Relaxed structures: Pm-3m Sr3SnO(100) on Fm-3m Cu(100)

1 cell of Sr3SnO(100) on 4 of Cu(100), with [001] along [011]; the film is strained by −1.6% and −1.6% in the plane and +1.2% along its normal. The learned potential PET-MAD placed the film on the substrate, for up to three pairs of terminations. DFT then relaxed up to 6 Å on each side of the interface, with the rest of the substrate held and the rest of the film rigid, and the same atoms of each slab alone.

The interface (28 Cu, 3 O, 3 Sn and 9 Sr atoms), relaxed in r2SCAN+rVV10:
43
Lattice="5.0479 0 0 0 5.0479 0 0 0 40.32" pbc="T T F"
Cu 0 2.523 7.242
Cu 2.524 2.523 7.242
Cu 0 5.047 7.242
Cu 2.524 5.047 7.242
Cu 1.261 1.261 8.96
Cu 3.785 1.261 8.96
Cu 1.261 3.784 8.96
Cu 3.785 3.784 8.96
Cu 0.001 0.001 10.738
Cu 2.525 0.001 10.738
Cu 0.001 2.525 10.738
Cu 2.525 2.525 10.738
Cu 1.262 1.262 12.492
Cu 3.786 1.262 12.492
Cu 1.262 3.786 12.492
Cu 3.786 3.786 12.492
Cu 2.534 0.009 14.257
Cu 5.038 0.009 14.256
Cu 2.534 2.514 14.256
Cu 5.039 2.514 14.256
Cu 1.262 1.262 16.03
Cu 1.262 3.785 15.972
Cu 3.787 3.786 16.03
Cu 3.786 1.262 16.112
Cu 0.037 2.558 17.795
Cu 2.488 2.563 17.796
Cu 0.038 5.008 17.795
Cu 2.487 5.013 17.793
Sr 3.785 1.258 20.123
Sn 1.262 3.783 20.058
Sr 1.262 1.259 22.695
O 3.786 1.258 22.721
Sr 3.786 3.783 22.694
Sr 3.786 1.258 25.264
Sn 1.262 3.782 25.264
Sr 1.262 1.258 27.861
O 3.786 1.258 27.861
Sr 3.786 3.782 27.861
Sr 3.784 1.255 30.464
Sn 1.26 3.782 30.555
O 3.781 1.251 32.914
Sr 1.255 1.254 33.092
Sr 3.779 3.777 33.099

The strained slab of Pm-3m Sr3SnO(100) alone (3 O, 3 Sn and 9 Sr atoms), relaxed in r2SCAN+rVV10:
15
Lattice="5.0479 0 0 0 5.0479 0 0 0 26.88" pbc="T T F"
Sr 3.787 1.26 6.9
Sn 1.263 3.784 7.335
Sr 1.264 1.26 9.649
Sr 3.787 3.784 9.648
O 3.788 1.26 9.677
Sr 3.789 1.26 12.254
Sn 1.265 3.784 12.254
Sr 1.265 1.26 14.851
O 3.789 1.26 14.851
Sr 3.789 3.784 14.851
Sr 3.787 1.256 17.454
Sn 1.263 3.783 17.544
O 3.784 1.252 19.904
Sr 1.258 1.255 20.081
Sr 3.781 3.778 20.089

The interface (28 Cu, 3 O, 3 Sn and 9 Sr atoms), relaxed in r2SCAN+rVV10:
43
Lattice="5.0479 0 0 0 5.0479 0 0 0 40.32" pbc="T T F"
Cu 0 2.523 6.816
Cu 2.524 2.523 6.816
Cu 0 5.047 6.816
Cu 2.524 5.047 6.816
Cu 1.261 1.261 8.534
Cu 3.785 1.261 8.534
Cu 1.261 3.784 8.534
Cu 3.785 3.784 8.534
Cu 0.001 0.001 10.312
Cu 2.525 0.001 10.312
Cu 0.001 2.525 10.312
Cu 2.525 2.525 10.312
Cu 1.262 1.262 12.065
Cu 3.786 1.262 12.065
Cu 1.262 3.786 12.065
Cu 3.786 3.786 12.065
Cu 2.526 0.004 13.834
Cu 5.047 0.002 13.839
Cu 2.528 2.523 13.829
Cu 5.043 2.524 13.833
Cu 1.262 1.269 15.611
Cu 3.788 1.26 15.629
Cu 1.265 3.785 15.598
Cu 3.783 3.793 15.618
Cu 0.013 2.55 17.309
Cu 2.491 5.04 17.316
Cu 0.008 0.005 17.431
Cu 2.537 2.518 17.399
Sr 0.646 2.154 20.187
Sr 3.184 4.689 20.177
O 3.148 2.181 20.461
Sr 3.16 2.175 22.823
Sn 0.635 4.699 22.788
Sr 0.637 2.175 25.402
O 3.161 2.175 25.402
Sr 3.161 4.699 25.402
Sr 3.161 2.175 27.999
Sn 0.637 4.699 27.999
Sr 0.633 2.179 30.641
O 3.156 2.175 30.645
Sr 3.155 4.7 30.643
Sn 0.629 4.701 33.083
Sr 3.156 2.177 33.46

The strained slab of Pm-3m Sr3SnO(100) alone (3 O, 3 Sn and 9 Sr atoms), relaxed in r2SCAN+rVV10:
15
Lattice="5.0479 0 0 0 5.0479 0 0 0 26.88" pbc="T T F"
Sr 0.633 2.188 6.815
Sr 3.157 4.713 6.808
O 3.157 2.188 6.985
Sr 3.158 2.189 9.439
Sn 0.634 4.713 9.376
Sr 0.635 2.19 12.031
O 3.159 2.19 12.031
Sr 3.159 4.714 12.031
Sr 3.159 2.19 14.628
Sn 0.635 4.714 14.628
Sr 0.631 2.194 17.27
O 3.154 2.19 17.274
Sr 3.153 4.714 17.272
Sn 0.627 4.715 19.712
Sr 3.154 2.191 20.089
